Relaxed structures from a DFT study of an O vacancy in amorphous In-Ga oxide (In:Ga = 3:1)

They can include metastable forms and reference structures, such as a clean host or a free molecule. Learned potentials proposed many of the starting structures, and made any amorphous part.

A periodic cell (Ga18In54O107, charge +2), relaxed in r2SCAN:
179
Lattice="13.2629 0 0 0 13.2629 0 0 0 13.2629" pbc="T T T"
O 1.591 1.287 0.121
O 4.321 10.264 0.104
O 9.369 1.485 0.238
O 9.074 5.83 0.302
O 5.056 7.498 0.451
O 10.637 8.763 0.499
Ga 7.599 1.827 0.554
O 4.222 12.905 0.734
O 7.69 9.093 0.928
In 11.171 5.18 1.003
O 9.522 11.38 1.086
In 2.489 10.79 1.205
In 7.336 4.906 1.276
O 1.36 8.976 1.331
O 12.843 11.31 1.255
In 11.305 1.889 1.419
In 3.863 6.066 1.52
In 5.534 9.336 1.544
O 2.499 3.226 1.641
O 1.728 6.293 1.611
In 9.154 7.692 1.64
O 6.435 11.508 1.557
O 12.317 3.683 1.922
O 5.352 4.649 1.873
In 11.209 10.228 1.99
O 6.93 1.491 2.233
In 1.697 1.312 2.264
In 5.508 13.242 2.367
O 8.673 3.829 2.479
O 10.662 6.463 2.527
O 1.748 12.393 2.498
In 8.117 10.758 2.589
O 12.91 0.918 2.69
In 1.063 4.538 2.787
O 7.746 6.493 2.751
In 0.545 7.764 2.869
In 4.357 3.151 2.955
O 3.646 10.361 2.975
Ga 13.064 12.304 2.956
O 3.693 1.041 3.144
O 4.447 7.622 3.08
O 9.595 9.291 3.14
O 10.297 1.586 3.239
O 11.24 11.929 3.285
O 6.547 9.43 3.496
O 12.427 9.199 3.564
O 3.145 4.783 3.651
In 9.436 5.352 3.812
In 7.839 2.534 3.909
O 0.095 6.023 3.905
In 6.347 7.269 4.016
In 3.214 12.255 4.03
O 8.403 12.259 4.007
Ga 10.022 13.123 3.968
O 0.879 2.887 4.072
Ga 3.44 8.838 4.079
O 5.448 12.183 4.306
In 12.035 2.295 4.381
O 5.717 2.599 4.423
O 1.641 8.688 4.422
O 0.391 11.846 4.746
O 10.944 4.156 4.908
In 10.739 8.805 4.851
Ga 5.89 10.409 4.941
O 5.621 5.555 5.105
Ga 0.36 10.007 5.131
O 8.166 4.294 5.223
Ga 3.783 5.334 5.26
O 9.878 6.9 5.274
O 8.42 1.284 5.429
O 10.974 0.316 5.535
O 4.427 9.445 5.555
In 12.212 5.706 5.675
In 7.108 12.929 5.731
O 3.324 7.013 5.84
O 2.868 11.793 5.945
O 2.74 1.396 5.955
O 6.85 7.825 5.965
O 11.92 10.287 5.977
In 1.461 3.11 6.133
In 4.764 2.021 6.159
O 12.491 7.727 6.24
O 7.042 10.834 6.289
O 12.696 2.437 6.351
Ga 6.755 4.856 6.394
O 3.545 3.922 6.459
In 1.366 7.455 6.532
O 0.913 5.22 6.608
In 12.315 12.283 6.595
In 9.686 4.187 6.744
O 9.582 9.429 6.694
O 1.266 9.574 6.837
O 5.524 0.299 6.949
Ga 9.738 0.814 6.913
In 8.657 7.454 6.931
In 5.003 7.724 6.928
Ga 2.382 13.232 6.973
O 6.259 3.263 7.267
Ga 8.584 10.844 7.394
O 8.561 12.721 7.354
O 11.194 5.317 7.504
In 3.078 10.359 7.479
O 8.069 5.458 7.615
O 0.652 0.005 7.687
O 9.408 2.436 7.8
In 11.674 9.148 7.801
O 5.361 5.881 7.891
O 11.191 0.233 8.132
In 12.597 1.868 8.32
O 1.189 3.037 8.345
O 4.542 9.173 8.321
In 4.525 3.98 8.421
Ga 1.223 5.083 8.522
O 1.848 6.919 8.514
O 3.1 12.329 8.466
O 9.997 7.568 8.575
O 12.387 11.011 8.561
O 4.049 1.932 8.796
In 7.629 2.742 8.906
Ga 11.506 6.307 9.046
O 7.215 8.334 8.957
In 4.998 13.224 9
O 6.313 11.473 9.11
O 9.199 10.925 9.178
O 12.458 7.952 9.324
Ga 5.988 9.693 9.373
In 1.042 12.037 9.438
O 12.933 5.095 9.479
O 2.873 4.576 9.648
In 6.363 6.074 9.68
O 2.033 10.162 9.661
O 6.74 1.046 9.836
In 11.007 11.987 9.837
Ga 8.777 7.918 9.917
In 2.403 2.463 9.993
O 6.073 3.919 9.988
In 1.181 8.201 10.047
In 7.922 12.468 10.038
O 12.19 2.148 10.322
O 8.902 3.309 10.522
O 1.809 0.566 10.584
O 8.005 6.434 10.748
O 9.681 0.189 10.788
O 10.916 6.119 10.844
O 4.681 6.534 10.861
O 12.881 12.446 10.903
O 5.365 9.439 11.084
O 4.449 12.348 11.117
Ga 3.076 5.643 11.176
O 1.345 6.342 11.329
O 9.611 8.723 11.256
In 3.386 10.448 11.33
In 10.376 2.123 11.376
In 5.882 2.457 11.534
In 12.85 4.838 11.517
In 9.243 5.024 11.631
O 1.102 3.315 11.74
In 0.141 1.18 11.786
O 2.813 8.415 11.797
O 3.771 2.284 11.867
In 11.415 7.91 11.943
O 13.244 8.957 11.865
O 10.854 11.118 11.926
Ga 4.652 7.993 12.007
O 7.785 11.599 11.986
In 3.079 0.189 12.355
O 11.06 3.891 12.486
In 12.984 11.002 12.467
O 1.884 11.484 12.529
O 6.513 0.831 12.699
In 8.981 9.996 12.72
In 5.847 12.003 12.802
O 11.698 0.865 12.919
O 3.302 4.94 12.865
In 9.898 12.784 12.857
Ga 2.513 3.22 13.021
O 7.167 3.466 12.991
O 12.526 6.365 13.102
In 1.219 7.537 13.099

A periodic cell (Ga18In54O107, charge +2), relaxed in HSE06:
179
Lattice="13.2629 0 0 0 13.2629 0 0 0 13.2629" pbc="T T T"
O 1.63 1.25 0.038
O 4.318 10.3 0.076
O 9.432 1.49 0.237
O 9.048 5.802 0.293
O 4.983 7.559 0.495
O 10.614 8.764 0.509
Ga 7.655 1.8 0.553
O 4.271 13.008 0.679
O 7.692 9.1 0.928
In 11.154 5.175 0.983
O 9.515 11.384 1.056
In 2.465 10.676 1.166
O 12.839 11.288 1.233
In 7.33 4.879 1.294
O 1.312 8.923 1.33
In 11.527 1.864 1.469
In 3.858 6.066 1.542
In 5.537 9.391 1.534
O 6.433 11.508 1.54
O 1.732 6.262 1.631
In 9.136 7.689 1.637
O 2.488 3.137 1.659
O 12.406 3.729 1.806
O 5.334 4.642 1.893
In 11.207 10.236 1.987
In 1.844 1.128 2.115
O 6.955 1.489 2.23
In 5.543 13.253 2.332
O 8.635 3.837 2.537
O 10.619 6.431 2.503
O 1.814 12.255 2.473
In 8.121 10.76 2.566
O 13.102 0.89 2.651
O 7.73 6.491 2.745
In 1.034 4.502 2.801
In 0.537 7.741 2.898
O 3.706 10.253 2.899
Ga 13.089 12.288 2.945
In 4.312 3.144 2.957
O 3.725 0.974 3.137
O 9.6 9.309 3.125
O 10.472 1.607 3.23
O 4.425 7.506 3.161
O 11.244 11.991 3.217
O 6.55 9.402 3.474
O 12.412 9.187 3.564
O 3.107 4.724 3.7
In 9.421 5.369 3.834
In 7.738 2.595 3.942
O 0.069 6.016 3.902
In 6.345 7.249 4.021
In 3.304 12.148 3.962
O 8.433 12.258 3.96
Ga 10.029 13.171 3.959
Ga 3.449 8.785 4.076
O 0.714 3.025 4.221
O 5.483 12.137 4.255
O 5.652 2.609 4.433
O 1.648 8.703 4.395
In 11.998 2.336 4.512
O 0.36 11.819 4.729
In 10.719 8.828 4.843
Ga 5.924 10.369 4.933
O 10.919 4.21 4.952
Ga 0.355 9.988 5.117
O 8.146 4.321 5.249
O 5.601 5.583 5.172
O 8.47 1.27 5.31
Ga 3.763 5.335 5.28
O 9.841 6.955 5.262
O 10.997 0.33 5.536
O 4.427 9.447 5.529
In 12.243 5.711 5.698
In 7.131 12.933 5.669
O 3.301 7.009 5.889
O 2.872 11.812 5.873
O 2.709 1.453 5.997
O 6.833 7.848 5.961
O 11.918 10.273 5.973
In 4.731 2.052 6.197
In 1.422 3.142 6.203
O 12.521 7.729 6.249
O 7.05 10.853 6.268
Ga 6.756 4.886 6.435
O 12.629 2.497 6.467
O 3.538 3.947 6.51
In 1.366 7.468 6.611
In 12.292 12.264 6.592
O 0.907 5.241 6.675
O 9.575 9.462 6.701
In 9.678 4.238 6.771
O 1.299 9.586 6.814
O 5.559 0.329 6.89
Ga 9.749 0.836 6.9
In 8.647 7.499 6.931
In 5.003 7.71 6.931
Ga 2.352 13.226 6.91
O 8.584 12.734 7.246
O 6.261 3.291 7.293
In 3.113 10.38 7.4
Ga 8.58 10.882 7.392
O 11.188 5.367 7.513
O 8.085 5.512 7.606
O 0.637 13.234 7.652
O 9.35 2.456 7.752
In 11.66 9.148 7.793
O 5.372 5.908 7.958
O 11.175 0.243 8.139
O 4.551 9.201 8.27
In 12.582 1.852 8.375
O 1.172 3.036 8.4
In 4.537 4.001 8.443
O 3.109 12.325 8.393
O 12.344 11.018 8.543
Ga 1.215 5.091 8.58
O 1.848 6.922 8.576
O 9.993 7.615 8.573
O 4.076 1.938 8.771
In 7.62 2.739 8.925
In 5.019 13.221 8.929
O 7.215 8.37 8.976
Ga 11.508 6.339 9.058
O 6.317 11.489 9.095
O 9.181 11.016 9.172
O 12.482 7.965 9.289
Ga 5.974 9.712 9.362
In 1.032 12.017 9.391
O 12.915 5.106 9.517
O 2.883 4.566 9.673
O 2.008 10.171 9.667
O 6.743 1.036 9.818
In 6.326 6.081 9.759
In 10.993 12.009 9.838
Ga 8.772 7.934 9.919
In 2.439 2.448 9.98
O 6.071 3.915 10.02
In 1.172 8.21 10.083
In 7.896 12.47 10.112
O 12.14 2.115 10.355
O 1.808 0.557 10.53
O 8.898 3.318 10.53
O 8.004 6.443 10.739
O 10.889 6.176 10.838
O 9.679 0.176 10.861
O 4.663 6.522 10.943
O 12.895 12.428 10.877
O 5.289 9.415 11.039
O 4.446 12.333 11.077
Ga 3.07 5.607 11.218
O 9.599 8.749 11.259
In 3.37 10.451 11.299
In 10.339 2.132 11.432
O 1.351 6.32 11.361
In 12.858 4.83 11.539
In 5.896 2.445 11.563
In 9.256 5.049 11.609
In 0.152 1.163 11.736
O 1.101 3.298 11.741
O 3.784 2.275 11.842
O 2.764 8.434 11.822
O 13.22 8.938 11.868
O 10.877 11.125 11.927
O 7.676 11.481 11.94
In 11.387 7.924 11.966
Ga 4.595 8.018 12.036
In 3.099 0.162 12.282
O 11.055 3.926 12.446
In 12.998 10.987 12.444
O 1.885 11.466 12.526
O 6.595 0.81 12.661
In 8.965 10.017 12.716
In 5.83 12.014 12.785
O 3.294 4.899 12.899
In 10.043 12.8 12.913
O 11.783 0.855 12.964
Ga 2.511 3.185 13.021
O 7.151 3.435 13.03
O 12.504 6.364 13.092
In 1.184 7.493 13.115

A periodic cell (Ga18In54O107, charge +2), relaxed in r2SCAN:
179
Lattice="13.2629 0 0 0 13.2629 0 0 0 13.2629" pbc="T T T"
Ga 1.922 3.09 0.035
O 8.575 6.156 0.028
O 4.4 10.45 0.141
O 1.387 1.24 0.268
O 8.926 1.224 0.376
Ga 7.188 1.711 0.508
O 10.583 8.855 0.501
O 5.144 7.663 0.558
O 0.676 4.333 0.784
O 7.659 9.243 0.927
O 12.458 11.695 1.015
In 10.38 2.548 1.118
In 7.373 4.869 1.058
O 1.064 9.257 1.139
O 9.523 11.455 1.092
In 2.576 10.869 1.219
O 3.606 13.036 1.266
In 12.171 5.426 1.538
In 9.054 7.69 1.522
O 6.373 11.661 1.536
O 5.409 4.694 1.561
O 2.836 3.034 1.708
O 2.136 6.709 1.681
In 5.553 9.474 1.65
In 4.154 6.287 1.798
In 11.194 10.254 1.996
O 8.692 3.624 2.156
O 6.536 1.604 2.265
O 11.594 3.626 2.314
O 10.552 6.432 2.267
In 2.115 1.067 2.372
In 8.1 10.873 2.562
O 1.517 12.107 2.64
Ga 12.931 12.543 2.613
In 5.269 13.105 2.606
In 1.579 4.667 2.696
In 4.766 3.129 2.752
O 7.84 6.367 2.779
In 0.642 8.022 2.842
O 0.065 1.008 3.011
O 3.753 10.164 2.955
O 9.511 9.33 3.078
O 10.194 1.497 3.288
O 0.003 6.065 3.327
O 4.762 7.581 3.305
O 11.409 11.902 3.408
O 3.529 4.899 3.538
In 9.625 5.139 3.545
O 12.292 9.155 3.504
O 3.957 1.305 3.58
O 6.649 9.495 3.551
In 8.089 2.21 3.77
O 8.435 12.296 4.016
Ga 10.093 13.046 4.02
In 12.178 2.496 4.051
In 6.694 7.342 4.137
O 0.883 3.402 4.158
Ga 3.586 8.556 4.296
O 1.804 9.047 4.321
In 2.365 11.222 4.292
O 5.633 12.185 4.433
O 6.002 3.003 4.54
In 10.583 8.917 4.793
O 8.489 3.994 4.929
O 11.133 4.234 4.879
Ga 5.907 10.442 4.976
Ga 4.011 5.315 5.243
O 10.182 6.851 5.151
O 5.818 5.668 5.304
O 0.52 11.354 5.268
In 12.251 5.88 5.505
O 8.337 1.228 5.635
O 4.551 9.372 5.646
Ga 0.313 9.501 5.638
In 4.627 1.877 5.684
O 0.016 7.624 5.743
O 10.797 13.203 5.713
O 3.393 7.004 5.8
Ga 6.91 4.283 5.908
In 7.072 12.889 5.93
O 2.607 1.397 6.019
O 3.184 11.76 6.045
In 1.398 3.088 6.122
O 7.08 7.862 6.091
O 12.634 2.296 6.217
O 11.838 9.992 6.232
O 3.583 3.868 6.327
O 6.97 10.833 6.423
In 9.951 3.934 6.632
O 9.413 9.212 6.595
In 12.319 12.072 6.602
O 0.927 5.176 6.835
In 8.866 7.04 6.827
O 5.409 0.449 6.929
Ga 2.377 13.163 6.933
In 1.64 7.191 7.01
In 5.217 7.706 6.983
Ga 9.671 0.589 7.059
O 1.504 9.322 7.177
O 6.244 3.182 7.253
O 8.189 5.064 7.274
O 11.253 5.379 7.409
Ga 8.367 10.457 7.576
In 3.224 10.425 7.663
O 0.649 13.127 7.682
O 8.418 12.63 7.754
O 9.585 2.298 7.863
In 11.107 9.279 8.083
In 12.558 1.635 8.172
O 5.08 6.044 8.199
O 11.239 13.201 8.178
In 4.538 3.946 8.284
O 1.154 2.768 8.36
O 4.663 9.172 8.392
O 3.158 12.514 8.504
Ga 0.971 4.608 8.603
O 9.891 7.454 8.615
O 12.481 7.809 8.668
In 7.684 2.954 8.824
O 7.486 9.068 8.821
O 12.627 10.686 8.921
In 5.016 0.164 8.986
Ga 11.515 6.252 9.032
O 9.694 10.617 8.953
O 2.03 7.334 9.071
O 4.178 2.094 9.316
O 6.223 11.677 9.266
O 2.725 4.65 9.417
In 0.694 8.975 9.523
Ga 5.967 9.886 9.482
In 1.184 12.282 9.578
O 12.905 5.093 9.677
O 2.185 10.43 9.705
O 6.796 1.227 9.854
Ga 8.685 8.096 9.86
In 11.107 11.938 9.921
In 7.959 12.696 9.937
O 6.04 3.955 9.958
In 6.123 5.999 9.956
O 12.187 1.982 10.155
In 2.377 2.584 10.217
O 8.987 3.573 10.359
Ga 2.764 6.305 10.404
O 7.94 6.54 10.491
O 9.726 0.216 10.776
O 1.821 0.648 10.754
O 11.008 6.256 10.874
O 12.904 12.487 11.001
In 10.39 2.254 11.091
O 4.495 6.466 11.117
O 5.423 9.434 11.169
O 9.553 8.733 11.276
O 4.367 12.408 11.279
In 5.609 2.464 11.402
In 3.394 10.506 11.426
In 9.305 5.226 11.601
O 13.195 8.998 11.59
O 0.908 3.189 11.668
In 12.937 4.93 11.793
O 1.587 6.01 11.751
O 7.789 11.622 11.816
In 13.249 1.176 11.86
O 2.871 8.508 11.887
O 10.856 11.13 11.927
In 11.372 7.992 12.033
O 3.539 2.497 12.125
Ga 4.645 8.027 12.118
In 3.088 0.316 12.517
O 10.871 3.933 12.516
In 13.054 10.941 12.464
O 1.872 11.522 12.585
In 8.985 10.104 12.703
In 5.93 11.934 12.704
O 5.956 0.796 12.757
O 11.419 1.241 12.897
O 6.987 3.322 12.864
In 10.076 12.869 12.913
In 1.329 7.639 13.035
O 12.608 6.646 13.156

A periodic cell (Ga18In54O107, charge +2), relaxed in HSE06:
179
Lattice="13.2629 0 0 0 13.2629 0 0 0 13.2629" pbc="T T T"
Ga 1.908 3.084 0.038
O 8.561 6.134 0.032
O 1.392 1.242 0.244
O 4.387 10.437 0.165
O 8.993 1.202 0.463
O 10.581 8.853 0.486
Ga 7.253 1.676 0.564
O 5.136 7.673 0.556
O 0.659 4.327 0.773
O 7.672 9.242 0.915
O 12.44 11.699 0.972
In 10.412 2.607 1.062
In 7.397 4.854 1.095
O 9.521 11.444 1.055
O 1.09 9.228 1.163
In 2.57 10.856 1.229
O 3.604 13.045 1.275
In 9.055 7.691 1.512
O 6.368 11.653 1.533
O 5.431 4.7 1.58
In 12.177 5.457 1.553
In 5.576 9.478 1.63
O 2.841 3.043 1.685
O 2.159 6.681 1.664
In 4.167 6.287 1.792
In 11.192 10.256 1.982
O 8.722 3.615 2.168
O 6.576 1.583 2.305
O 11.597 3.643 2.304
O 10.528 6.414 2.255
In 2.135 1.069 2.352
In 8.109 10.882 2.542
Ga 12.922 12.586 2.546
O 1.494 12.095 2.635
In 5.277 13.106 2.603
In 1.582 4.675 2.685
In 4.779 3.145 2.765
O 7.852 6.381 2.796
In 0.64 8.032 2.859
O 0.098 1.036 2.97
O 3.726 10.179 2.972
O 9.51 9.347 3.069
O 0.02 6.084 3.29
O 4.746 7.57 3.311
O 10.258 1.499 3.394
O 11.427 11.929 3.355
O 3.531 4.891 3.53
O 12.264 9.136 3.463
O 6.637 9.495 3.531
O 3.962 1.324 3.551
In 9.632 5.137 3.557
In 8.149 2.182 3.777
In 12.189 2.519 4.039
O 8.452 12.315 3.963
In 6.673 7.343 4.129
Ga 10.126 13.028 4.069
O 0.872 3.446 4.169
Ga 3.605 8.624 4.25
O 1.802 9.031 4.341
In 2.284 11.212 4.299
O 5.655 12.185 4.414
O 5.992 2.995 4.555
In 10.578 8.926 4.777
O 8.503 3.964 4.914
O 11.141 4.266 4.896
Ga 5.916 10.445 4.967
Ga 4.033 5.311 5.228
O 10.208 6.876 5.175
O 5.837 5.653 5.272
O 0.502 11.301 5.358
O 8.374 1.188 5.628
In 12.235 5.891 5.565
O 4.558 9.377 5.633
In 4.59 1.883 5.652
Ga 0.329 9.452 5.704
O 3.431 6.978 5.842
O 0.079 7.572 5.758
O 10.751 13.017 5.795
Ga 6.929 4.28 5.893
In 7.083 12.894 5.898
O 2.581 1.398 5.994
O 3.148 11.758 6.023
In 1.384 3.094 6.125
O 7.045 7.87 6.077
O 12.633 2.286 6.203
O 11.836 9.895 6.236
O 3.595 3.864 6.308
O 6.989 10.86 6.4
In 9.942 3.954 6.64
O 9.386 9.234 6.585
In 12.311 11.979 6.727
In 8.842 7.086 6.801
O 5.43 0.481 6.867
O 0.935 5.159 6.872
Ga 2.36 13.168 6.916
In 1.697 7.146 7.023
In 5.206 7.705 6.991
Ga 9.666 0.569 7.087
O 8.217 5.117 7.201
O 1.528 9.281 7.217
O 6.291 3.229 7.284
O 11.275 5.354 7.45
In 3.221 10.437 7.649
Ga 8.361 10.48 7.585
O 0.648 13.139 7.693
O 9.55 2.311 7.846
O 8.388 12.646 7.803
In 11.061 9.264 8.084
In 12.567 1.639 8.158
O 5.109 6.04 8.213
O 11.232 13.252 8.221
In 4.542 3.953 8.255
O 1.134 2.771 8.368
O 4.666 9.199 8.364
O 3.167 12.506 8.473
Ga 0.957 4.597 8.637
O 9.852 7.454 8.601
O 12.428 7.843 8.733
In 7.667 2.926 8.848
O 12.605 10.743 8.816
In 5.021 0.203 8.898
O 7.485 9.122 8.853
O 9.716 10.641 8.928
O 4.094 2.078 9.114
Ga 11.502 6.258 9.057
O 2.001 7.32 9.089
O 6.172 11.714 9.268
O 2.722 4.647 9.424
In 0.688 8.989 9.493
Ga 5.945 9.918 9.485
In 1.202 12.305 9.567
O 12.915 5.128 9.72
O 2.159 10.449 9.714
O 6.751 1.231 9.871
Ga 8.66 8.086 9.865
In 11.089 11.96 9.917
O 5.992 3.913 9.998
In 6.099 5.951 9.993
In 7.918 12.703 9.968
O 12.184 2.008 10.141
In 2.424 2.57 10.198
O 8.956 3.558 10.376
Ga 2.754 6.294 10.41
O 7.907 6.533 10.493
O 1.824 0.653 10.747
O 9.689 0.226 10.811
O 10.962 6.266 10.877
O 12.909 12.492 10.968
In 10.389 2.252 11.062
O 4.482 6.488 11.116
O 5.365 9.448 11.151
O 9.549 8.74 11.263
O 4.345 12.39 11.341
In 3.367 10.509 11.442
In 5.671 2.446 11.486
In 9.29 5.224 11.6
O 13.168 9.026 11.562
O 0.956 3.192 11.653
In 13.259 1.193 11.818
In 12.987 4.932 11.818
O 1.61 6.011 11.78
O 7.731 11.555 11.775
O 2.852 8.521 11.911
O 10.854 11.155 11.902
In 11.369 7.996 12.018
O 3.596 2.443 12.078
Ga 4.623 8.042 12.122
In 13.048 10.955 12.428
In 3.073 0.305 12.521
O 10.842 3.914 12.499
O 1.855 11.514 12.607
In 8.986 10.111 12.682
In 5.919 11.921 12.712
O 6.045 0.768 12.787
O 11.45 1.254 12.872
O 7.029 3.289 12.925
In 10.141 12.878 12.939
O 12.607 6.642 13.139
In 1.338 7.63 13.057

A periodic cell (Ga18In54O107, charge +2), relaxed in r2SCAN:
179
Lattice="13.2629 0 0 0 13.2629 0 0 0 13.2629" pbc="T T T"
Ga 1.945 3.071 0.048
O 8.577 6.169 0.018
O 4.454 10.447 0.125
O 1.384 1.231 0.289
O 8.895 1.261 0.357
Ga 7.161 1.744 0.514
O 10.607 8.854 0.547
O 5.166 7.661 0.572
O 0.748 4.355 0.767
O 7.691 9.239 0.949
In 7.398 4.868 1.063
O 9.55 11.477 1.13
In 10.387 2.483 1.178
O 1.136 9.209 1.152
In 2.623 10.831 1.212
O 3.682 13.069 1.234
O 12.664 11.561 1.269
In 12.18 5.337 1.519
In 9.084 7.673 1.535
O 5.441 4.678 1.603
O 6.408 11.664 1.56
O 2.84 2.991 1.743
O 2.178 6.673 1.685
In 5.585 9.469 1.665
In 4.194 6.273 1.816
In 11.205 10.273 2.031
O 8.729 3.642 2.176
O 10.57 6.364 2.238
O 6.541 1.615 2.279
O 11.751 3.482 2.269
In 2.113 1.018 2.388
In 8.128 10.857 2.586
In 5.289 13.1 2.628
In 1.602 4.644 2.7
O 1.712 12.099 2.658
In 4.762 3.11 2.778
O 7.855 6.37 2.793
In 0.668 7.981 2.813
O 3.832 10.107 2.922
O 9.552 9.304 3.092
Ga 13.091 12.291 3.051
O 0.132 0.846 3.243
O 10.144 1.483 3.254
O 0.009 6.043 3.311
O 4.797 7.535 3.344
O 11.343 11.832 3.522
O 3.982 1.283 3.619
O 3.541 4.882 3.566
In 9.607 5.17 3.584
O 12.374 9.17 3.597
O 6.698 9.468 3.57
In 8.08 2.227 3.791
Ga 10.062 13.052 4.013
In 12.22 2.432 4.075
O 8.414 12.275 4.059
O 0.887 3.415 4.181
In 6.728 7.332 4.177
Ga 3.594 8.461 4.35
O 1.842 9.044 4.261
In 2.556 11.191 4.291
O 5.599 12.141 4.461
O 6.014 3.021 4.562
O 11.141 4.201 4.849
In 10.611 8.916 4.817
O 0.473 11.458 4.919
O 8.488 4.005 4.958
Ga 5.95 10.404 4.992
O 10.171 6.84 5.125
Ga 3.999 5.322 5.271
O 5.808 5.686 5.371
Ga 0.283 9.535 5.434
In 12.283 5.847 5.462
O 4.576 9.348 5.643
O 10.835 0.099 5.668
O 8.319 1.221 5.652
In 4.662 1.883 5.718
O 13.208 7.65 5.719
O 3.357 7.01 5.818
Ga 6.913 4.293 5.944
In 7.069 12.867 5.952
O 2.646 1.408 6.07
In 1.428 3.093 6.13
O 7.133 7.842 6.133
O 3.144 11.739 6.102
O 11.911 10.104 6.233
O 12.659 2.318 6.252
O 3.59 3.877 6.362
O 7.018 10.805 6.433
In 12.356 12.17 6.449
In 9.981 3.917 6.629
O 9.497 9.207 6.609
O 0.932 5.206 6.831
In 8.93 7.016 6.861
O 5.412 0.428 6.961
In 1.544 7.276 7.026
In 5.241 7.688 6.996
O 1.485 9.406 7.012
Ga 2.419 13.177 6.981
Ga 9.687 0.594 7.064
O 6.243 3.177 7.273
O 8.213 5.042 7.314
O 11.236 5.419 7.374
Ga 8.435 10.453 7.585
In 3.195 10.386 7.697
O 8.463 12.599 7.749
O 0.662 13.067 7.655
O 9.608 2.295 7.875
In 11.228 9.307 8.072
O 11.277 13.155 8.147
In 12.578 1.611 8.187
O 5.099 6.059 8.245
In 4.555 3.963 8.314
O 1.179 2.758 8.368
O 4.704 9.186 8.379
Ga 0.989 4.604 8.587
O 9.975 7.495 8.626
O 12.592 7.785 8.623
O 3.164 12.513 8.55
In 7.712 2.98 8.837
O 7.544 9.089 8.83
In 5.023 0.157 9.03
Ga 11.555 6.268 9.013
O 9.768 10.59 8.964
O 2.103 7.417 9.053
O 12.684 10.625 9.076
O 6.259 11.681 9.295
O 4.21 2.11 9.38
O 2.73 4.665 9.412
Ga 6.006 9.885 9.474
O 12.897 5.056 9.643
In 1.167 12.242 9.599
In 0.707 8.94 9.679
O 2.211 10.402 9.708
O 6.822 1.239 9.847
Ga 8.756 8.133 9.865
In 7.98 12.715 9.934
O 6.074 3.977 9.97
In 6.168 6.021 9.99
In 11.144 11.925 9.95
O 12.203 1.951 10.162
In 2.373 2.579 10.23
O 9.018 3.583 10.38
Ga 2.801 6.332 10.37
O 8.009 6.552 10.453
O 9.753 0.223 10.736
O 1.82 0.636 10.755
O 11.062 6.286 10.87
In 10.419 2.269 11.112
O 4.516 6.466 11.133
O 12.923 12.476 11.063
O 5.461 9.419 11.158
O 9.588 8.739 11.318
O 4.399 12.417 11.275
In 5.603 2.477 11.392
In 3.436 10.512 11.421
In 9.355 5.25 11.602
O 0.911 3.182 11.676
O 1.559 6.061 11.668
O 13.211 9.013 11.693
In 12.947 4.932 11.772
In 13.248 1.171 11.891
O 2.896 8.515 11.891
O 7.86 11.692 11.881
O 10.882 11.158 12.003
O 3.532 2.506 12.145
Ga 4.669 8.033 12.131
In 11.4 7.984 12.092
In 3.091 0.31 12.518
O 10.932 3.967 12.516
In 13.061 10.98 12.592
O 1.908 11.512 12.594
O 5.97 0.816 12.737
In 9.016 10.103 12.743
In 5.953 11.961 12.73
O 11.385 1.222 12.889
O 6.966 3.348 12.867
In 9.959 12.885 12.874
In 1.364 7.61 13.045
O 12.635 6.625 13.188
